Relaxed point defects in SiS2 (I-42d)

Each is one defect in a periodic cell, named by the atoms that it adds and removes. Nearby atoms may have rearranged, and its site needn't be the most stable one. Unless it was free, the lattice is the bulk crystal's, which may come from another functional.

Ga in place of one Si atom (GaS32Si15, charge +1), relaxed in r2SCAN:
48
Lattice="-11.1059 0 0 0 -11.1059 0 -5.5529 -5.5529 8.6998" pbc="T T T"
Ga -11.15 -11.088 0.797
S -4.358 -9.692 1
S -6.776 -6.924 1.035
S -4.339 -4.177 1.041
S -6.764 -1.411 0.984
S -1.221 -6.937 1.081
S -9.88 -4.179 1.092
S -1.339 -1.613 1.344
S -9.779 -9.529 1.372
Si -5.572 -8.31 2.11
Si -5.543 -2.777 2.104
Si -11.106 -8.174 2.309
Si -11.098 -2.93 2.31
S -4.155 -12.643 3.151
S -6.947 -9.551 3.165
S -4.189 -7.104 3.222
S -6.912 -3.987 3.225
S -9.727 -12.767 3.361
S -12.483 -9.439 3.359
S -9.748 -6.987 3.427
S -12.462 -4.11 3.43
Si -2.744 -13.815 4.259
Si -8.371 -8.388 4.271
Si -8.213 -13.875 4.381
Si -2.898 -8.331 4.377
S -7.076 -7.099 5.344
S -4.036 -4.019 5.312
S -7.033 -12.46 5.436
S -12.683 -12.445 5.391
S -9.536 -9.77 5.391
S -4.079 -9.755 5.424
S -12.902 -7.003 5.664
S -9.316 -4.118 5.656
Si -14.014 -5.383 6.442
Si -13.915 -11.101 6.506
Si -8.3 -11.106 6.511
Si -8.201 -5.718 6.455
S -4.776 -6.307 7.348
S -6.306 -4.789 7.346
S -12.577 -15.43 7.61
S -15.265 -12.321 7.625
S -9.704 -12.314 7.579
S -12.505 -9.891 7.568
S -6.937 -9.887 7.618
S -9.611 -6.767 7.653
Si -11.11 -11.101 8.643
Si -11.112 -5.546 8.633
Si -5.552 -11.105 8.698

Ga in place of one Si atom (GaS64Si31, charge -1), relaxed in r2SCAN:
96
Lattice="0 -11.1059 -8.6998 -11.1059 0 -8.6998 11.1059 0 -8.6998" pbc="T T T"
S -1.367 -9.515 -22.841
Si -2.761 -8.335 -21.757
S -3.977 -9.717 -20.665
S 1.581 -9.71 -20.661
S -1.567 -6.94 -20.661
Si 2.778 -11.103 -19.579
S -6.921 -9.924 -18.525
S -1.385 -9.902 -18.491
S 4.153 -9.9 -18.476
S -4.165 -6.759 -18.5
S 1.389 -6.748 -18.491
S -1.386 -4.349 -18.49
Si 5.553 -5.553 -17.386
Si 0.002 -5.549 -17.393
S -4.357 -9.717 -16.308
S 1.204 -9.72 -16.308
S 6.759 -9.719 -16.31
S -1.205 -6.953 -16.323
S -6.763 -6.941 -16.335
S 4.347 -6.941 -16.299
S -4.342 -4.164 -16.336
S 1.182 -4.183 -16.274
S -9.814 -9.634 -16.244
S -1.29 -1.471 -16.244
Si -11.038 -8.316 -15.209
Si -5.559 -8.317 -15.232
Si -0.001 -8.329 -15.221
Si 5.557 -8.334 -15.22
Si -5.545 -2.788 -15.232
Si -0.067 -2.79 -15.21
Si 5.55 -2.773 -15.219
S -4.16 -7.102 -14.173
S -6.944 -4.003 -14.174
S -6.942 -9.51 -14.131
S -1.395 -9.525 -14.137
S 4.167 -9.538 -14.139
S -9.725 -7.069 -14.054
S 1.39 -7.129 -14.133
S 6.944 -7.127 -14.132
S -1.38 -4.037 -14.056
S 4.163 -3.979 -14.133
S -4.163 -1.596 -14.131
S 1.367 -1.591 -14.139
Si -2.803 -8.325 -13.062
Si -8.301 -2.781 -13.062
Si 2.762 -2.771 -13.057
Si -8.325 -8.301 -13.037
Si 2.772 -8.345 -13.042
Si -2.78 -2.804 -13.037
S -4.036 -9.725 -12.044
S 1.592 -9.739 -11.958
S -1.595 -6.942 -11.969
S 3.98 -6.943 -11.967
S -9.51 -4.163 -11.968
S 1.569 -4.166 -11.961
S 7.127 -4.163 -11.966
S -7.068 -1.381 -12.045
S -1.58 -1.395 -11.963
S 3.978 -1.389 -11.966
S -7.102 -6.944 -11.926
S -4.003 -4.16 -11.926
Si -2.789 -11.039 -10.89
Si -2.788 -5.56 -10.867
Si 2.773 -5.556 -10.88
Si 8.334 -5.55 -10.88
Si -8.317 -5.545 -10.867
Si -8.314 -0.067 -10.89
Si -2.776 -0.003 -10.878
S -1.47 -9.816 -9.854
S -9.633 -1.29 -9.854
S -4.164 -6.764 -9.765
S 1.386 -6.758 -9.792
S -1.388 -4.358 -9.791
S -6.941 -4.341 -9.763
S 4.165 -4.347 -9.8
S -4.152 -1.206 -9.776
S 1.386 -1.204 -9.792
S 6.923 -1.181 -9.827
Si 0 -5.557 -8.693
Si 5.553 -5.553 -8.714
Ga -11.104 0 -8.699
Si -5.556 0.001 -8.706
Si 0.001 0 -8.7
Si 5.558 -0.001 -8.707
S -1.181 -6.922 -7.573
S -4.346 -4.165 -7.6
S 1.207 -4.153 -7.624
S -6.757 -1.386 -7.608
S -1.203 -1.385 -7.607
S 4.359 -1.388 -7.609
Si 0.003 -2.777 -6.521
S -1.389 -3.977 -5.434
S -4.166 -1.569 -5.437
S 1.396 -1.581 -5.437
Si -2.771 -2.762 -4.341
S -1.59 -1.367 -3.26

Ga in place of one Si atom (GaS64Si31, atomic moments summing to 0.6 μB), relaxed in r2SCAN:
96
Lattice="0 -11.1059 -8.6998 -11.1059 0 -8.6998 11.1059 0 -8.6998" pbc="T T T"
S -1.357 -9.527 -22.821
Si -2.758 -8.337 -21.741
S -3.976 -9.727 -20.663
S 1.589 -9.705 -20.649
S -1.562 -6.943 -20.648
Si 2.786 -11.101 -19.566
Si -2.769 -5.548 -19.574
S -6.931 -9.922 -18.51
S -1.383 -9.904 -18.485
S 4.169 -9.898 -18.468
S -4.158 -6.76 -18.496
S 1.397 -6.744 -18.48
S -1.381 -4.342 -18.484
Si 5.558 -5.554 -17.373
Si 0.004 -5.548 -17.387
S -4.354 -9.713 -16.307
S 1.21 -9.717 -16.307
S 6.773 -9.725 -16.297
S -6.764 -6.938 -16.331
S -1.206 -6.944 -16.315
S 4.352 -6.944 -16.29
S -4.332 -4.172 -16.334
S 1.191 -4.168 -16.277
S -9.813 -9.634 -16.233
S -1.28 -1.465 -16.228
Si -11.048 -8.305 -15.179
Si -5.557 -8.313 -15.233
Si 0 -8.329 -15.223
Si 5.563 -8.335 -15.214
Si -5.538 -2.797 -15.234
Si -0.046 -2.8 -15.18
Si 5.555 -2.773 -15.214
S -4.163 -7.096 -14.167
S -6.935 -4.013 -14.172
S -6.942 -9.505 -14.129
S -1.398 -9.526 -14.141
S 4.168 -9.541 -14.139
S -9.712 -7.066 -14.053
S 1.386 -7.127 -14.126
S 6.955 -7.132 -14.128
S -1.383 -4.041 -14.056
S 4.162 -3.976 -14.13
S -4.154 -1.602 -14.131
S 1.366 -1.58 -14.116
Si -2.803 -8.323 -13.068
Si -8.291 -2.785 -13.069
Si -8.313 -8.297 -13.019
Si 2.775 -8.344 -13.045
Si -2.783 -2.81 -13.023
Si 2.77 -2.772 -13.042
S -4.038 -9.721 -12.039
S 1.588 -9.75 -11.966
S 3.982 -6.95 -11.963
S -1.595 -6.95 -11.959
S -9.5 -4.154 -11.955
S 7.134 -4.155 -11.959
S -7.056 -1.386 -12.042
S -1.577 -1.402 -11.955
S 3.988 -1.381 -11.964
S -7.09 -6.936 -11.918
S -4.006 -4.169 -11.919
S 1.572 -4.163 -11.948
Si -2.797 -11.05 -10.908
Si -2.79 -5.564 -10.854
Si 2.779 -5.56 -10.875
Si -8.306 -5.541 -10.852
Si -8.296 -0.059 -10.909
Si -2.773 -0.008 -10.867
S -1.482 -9.814 -9.843
S -4.163 -6.77 -9.753
S 1.387 -6.766 -9.79
S -1.388 -4.362 -9.781
S 4.166 -4.349 -9.794
S -9.615 -1.292 -9.846
S -4.157 -1.212 -9.771
S 1.395 -1.204 -9.785
S 6.946 -1.188 -9.809
S -6.933 -4.336 -9.749
Ga 0.007 -11.105 -8.706
Si 0.005 -5.559 -8.689
Si 5.557 -5.555 -8.712
Si -5.551 -0.002 -8.696
Si 0.006 -0.001 -8.696
Si 5.566 -0.002 -8.695
S -1.181 -6.937 -7.576
S -4.341 -4.162 -7.594
S 1.216 -4.161 -7.619
S -6.759 -1.382 -7.597
S -1.198 -1.388 -7.604
S 4.366 -1.395 -7.609
Si 0.011 -2.779 -6.523
S -1.376 -3.98 -5.427
S -4.157 -1.567 -5.436
S 1.407 -1.581 -5.44
Si -2.763 -2.764 -4.343
S -1.574 -1.357 -3.268
